Relaxed structures: P-3m1 BaMg2P2(0001) on R-3m CaCN2(01-12)

5 cells of BaMg2P2(0001) on 4 of CaCN2(01-12), with [1-100] along [2-1-10]; the film is strained by −1.1% and −2.7% in the plane and +1.1% along its normal. The learned potential PET-MAD placed the film on the substrate, for up to three pairs of terminations. DFT then relaxed up to 6 Å on each side of the interface, with the rest of the substrate held and the rest of the film rigid, and the same atoms of each slab alone.

The interface (15 Ba, 28 C, 28 Ca, 30 Mg, 56 N and 30 P atoms), relaxed in r2SCAN+rVV10:
187
Lattice="-7.3338 0 0 -3.6669 -10.7578 0 0 0 56" pbc="T T F"
N -9.165 -9.076 7.295
N -5.499 -9.076 7.295
N -5.499 -3.697 7.295
N -1.832 -3.697 7.295
C -9.165 -10.236 7.66
C -5.498 -10.236 7.66
Ca -7.33 -7.609 7.737
Ca -3.663 -7.609 7.737
C -5.498 -4.857 7.66
C -1.831 -4.857 7.66
Ca -7.33 -2.231 7.737
Ca -3.663 -2.231 7.737
N -9.164 -6.033 8.05
N -5.497 -6.033 8.05
N -5.497 -0.655 8.05
N -1.83 -0.655 8.05
N -7.334 -7.792 10.137
N -3.667 -7.792 10.137
N -7.334 -2.413 10.137
N -3.667 -2.413 10.137
C -7.334 -8.927 10.598
C -3.667 -8.927 10.598
Ca -9.165 -6.234 10.557
Ca -5.499 -6.234 10.557
C -7.334 -3.548 10.598
C -3.667 -3.548 10.598
Ca -5.499 -0.855 10.557
Ca -1.832 -0.855 10.557
N -7.333 -10.062 11.059
N -3.666 -10.062 11.059
N -7.333 -4.683 11.059
N -3.666 -4.683 11.059
N -9.167 -6.558 13.017
N -5.5 -6.558 13.017
N -5.5 -1.179 13.017
N -1.833 -1.179 13.017
Ca -7.334 -10.378 13.501
Ca -3.667 -10.378 13.501
C -9.167 -7.689 13.501
C -5.5 -7.689 13.501
Ca -7.334 -5 13.501
Ca -3.667 -5 13.501
C -5.5 -2.31 13.501
C -1.833 -2.31 13.501
N -9.167 -8.82 13.986
N -5.5 -8.82 13.986
N -5.5 -3.441 13.986
N -1.833 -3.441 13.986
N -7.334 -10.687 15.937
N -3.667 -10.687 15.937
N -7.334 -5.308 15.937
N -3.667 -5.308 15.937
Ca -9.167 -9.129 16.421
Ca -5.5 -9.129 16.421
C -7.334 -6.439 16.421
C -3.667 -6.439 16.421
Ca -5.5 -3.75 16.421
Ca -1.833 -3.75 16.421
C -7.334 -1.06 16.421
C -3.667 -1.06 16.421
N -7.334 -7.57 16.905
N -3.667 -7.57 16.905
N -7.334 -2.191 16.905
N -3.667 -2.191 16.905
N -9.167 -9.437 18.856
N -5.5 -9.437 18.856
N -5.5 -4.058 18.856
N -1.833 -4.058 18.856
C -9.167 -10.568 19.34
C -5.5 -10.568 19.34
Ca -7.334 -7.879 19.34
Ca -3.667 -7.879 19.34
C -5.5 -5.189 19.34
C -1.834 -5.189 19.34
Ca -7.334 -2.5 19.34
Ca -3.667 -2.5 19.34
N -9.167 -6.32 19.824
N -5.5 -6.32 19.824
N -5.5 -0.941 19.824
N -1.833 -0.941 19.824
N -3.688 -8.151 21.795
N -7.317 -8.121 21.774
N -7.314 -2.771 21.791
N -3.686 -2.812 21.79
C -7.326 -9.285 22.168
C -3.682 -9.317 22.19
Ca -5.505 -6.541 22.238
Ca -1.845 -1.211 22.186
Ca -9.163 -6.651 22.285
C -7.363 -3.908 22.254
C -3.639 -3.939 22.276
Ca -5.488 -1.218 22.262
N -3.678 -10.475 22.587
N -7.332 -10.439 22.577
N -7.403 -5.038 22.727
N -3.601 -5.066 22.762
N -1.93 -1.267 24.55
N -9.262 -9.089 24.642
N -5.563 -6.657 24.633
C -9.166 -7.918 24.914
C -5.473 -7.82 24.991
C -1.938 -2.409 24.98
Ca -3.691 -10.629 25.102
Ca -7.307 -10.375 25.063
N -5.377 -1.342 25.144
N -9.062 -6.708 25.195
Ca -3.631 -5.274 25.217
Ca -7.368 -5.062 25.212
N -5.386 -8.987 25.367
C -5.393 -2.554 25.375
N -1.922 -3.533 25.472
N -5.423 -3.75 25.631
Mg -5.322 -8.966 27.499
Mg -8.988 -7.005 27.464
Mg -1.718 -2.786 27.553
Mg -5.354 -4.529 27.737
Mg -5.331 -0.672 27.67
P -7.797 -9.194 28.106
P -4.107 -6.785 28.137
P -0.475 -0.498 28.052
P -7.766 -4.87 28.289
P -4.046 -2.6 28.597
Ba -10.214 -9.073 30.353
Ba -6.538 -6.955 30.388
Ba -2.832 -0.436 30.421
Ba -2.861 -4.813 30.456
Ba -6.596 -2.623 30.48
P -5.33 -9.082 32.55
P -8.997 -6.931 32.55
P -5.33 -4.779 32.55
P -1.663 -2.628 32.55
P -5.33 -0.476 32.55
Mg -7.786 -9.083 33.321
Mg -4.119 -6.931 33.321
Mg -7.786 -4.78 33.321
Mg -4.119 -2.628 33.321
Mg -0.452 -0.476 33.321
Mg -5.323 -9.085 35.184
Mg -8.99 -6.933 35.184
Mg -5.323 -4.781 35.184
Mg -1.656 -2.63 35.184
Mg -5.323 -0.478 35.184
P -7.778 -9.084 35.955
P -4.111 -6.932 35.955
P -7.778 -4.781 35.955
P -4.111 -2.629 35.955
P -0.444 -0.478 35.955
Ba -10.222 -9.083 38.083
Ba -6.555 -6.932 38.083
Ba -2.888 -4.78 38.083
Ba -6.555 -2.629 38.083
Ba -2.888 -0.477 38.083
P -5.33 -9.082 40.21
P -8.997 -6.931 40.21
P -5.33 -4.779 40.21
P -1.663 -2.628 40.21
P -5.33 -0.476 40.21
Mg -7.786 -9.083 40.981
Mg -4.119 -6.931 40.981
Mg -7.786 -4.78 40.981
Mg -4.119 -2.628 40.981
Mg -0.452 -0.476 40.981
Mg -5.323 -9.085 42.844
Mg -8.99 -6.933 42.844
Mg -5.323 -4.781 42.844
Mg -1.656 -2.63 42.844
Mg -5.323 -0.478 42.844
P -7.778 -9.084 43.615
P -4.111 -6.932 43.615
P -7.778 -4.781 43.615
P -4.111 -2.629 43.615
P -0.444 -0.478 43.615
Ba -10.227 -9.082 45.726
Ba -6.56 -6.931 45.726
Ba -2.893 -4.779 45.726
Ba -6.56 -2.628 45.726
Ba -2.893 -0.476 45.726
P -5.342 -9.087 47.926
P -9.009 -6.935 47.926
P -5.342 -4.784 47.926
P -1.675 -2.632 47.926
P -5.342 -0.481 47.926
Mg -7.798 -9.085 48.514
Mg -4.131 -6.933 48.514
Mg -7.798 -4.782 48.514
Mg -4.131 -2.63 48.514
Mg -0.464 -0.479 48.514

The strained slab of P-3m1 BaMg2P2(0001) alone (15 Ba, 30 Mg and 30 P atoms), relaxed in r2SCAN+rVV10:
75
Lattice="-7.3338 0 0 -3.6669 -10.7578 0 0 0 34.56" pbc="T T F"
Mg -5.303 -9.078 6.835
Mg -8.97 -6.926 6.835
Mg -5.303 -4.775 6.835
Mg -1.636 -2.623 6.835
Mg -5.303 -0.472 6.835
P -7.758 -9.078 7.435
P -4.092 -6.926 7.435
P -7.758 -4.774 7.435
P -4.092 -2.624 7.435
P -0.424 -0.471 7.435
Ba -10.205 -9.077 9.619
Ba -6.538 -6.925 9.618
Ba -2.871 -4.774 9.619
Ba -6.539 -2.622 9.619
Ba -2.871 -0.471 9.619
P -5.323 -9.077 11.748
P -8.99 -6.926 11.748
P -5.323 -4.774 11.748
P -1.656 -2.622 11.748
P -5.323 -0.471 11.748
Mg -7.779 -9.078 12.519
Mg -4.112 -6.926 12.519
Mg -7.779 -4.774 12.519
Mg -4.112 -2.623 12.519
Mg -0.445 -0.471 12.519
Mg -5.316 -9.079 14.382
Mg -8.983 -6.928 14.382
Mg -5.316 -4.776 14.382
Mg -1.649 -2.625 14.382
Mg -5.316 -0.473 14.382
P -7.771 -9.079 15.153
P -4.104 -6.927 15.153
P -7.771 -4.776 15.153
P -4.104 -2.624 15.153
P -0.437 -0.472 15.153
Ba -10.215 -9.078 17.281
Ba -6.548 -6.927 17.281
Ba -2.881 -4.775 17.281
Ba -6.548 -2.624 17.281
Ba -2.881 -0.472 17.281
P -5.323 -9.077 19.408
P -8.99 -6.926 19.408
P -5.323 -4.774 19.408
P -1.656 -2.622 19.408
P -5.323 -0.471 19.408
Mg -7.779 -9.078 20.179
Mg -4.112 -6.926 20.179
Mg -7.779 -4.774 20.179
Mg -4.112 -2.623 20.179
Mg -0.445 -0.471 20.179
Mg -5.316 -9.079 22.041
Mg -8.983 -6.928 22.041
Mg -5.316 -4.776 22.041
Mg -1.649 -2.625 22.041
Mg -5.316 -0.473 22.041
P -7.771 -9.079 22.813
P -4.104 -6.927 22.813
P -7.771 -4.776 22.813
P -4.104 -2.624 22.813
P -0.437 -0.472 22.813
Ba -10.22 -9.077 24.924
Ba -6.553 -6.926 24.924
Ba -2.886 -4.774 24.924
Ba -6.553 -2.623 24.924
Ba -2.886 -0.471 24.924
P -5.335 -9.082 27.124
P -9.002 -6.93 27.124
P -5.335 -4.779 27.124
P -1.668 -2.627 27.124
P -5.335 -0.476 27.124
Mg -7.791 -9.08 27.712
Mg -4.124 -6.928 27.712
Mg -7.791 -4.777 27.712
Mg -4.124 -2.625 27.712
Mg -0.458 -0.473 27.712
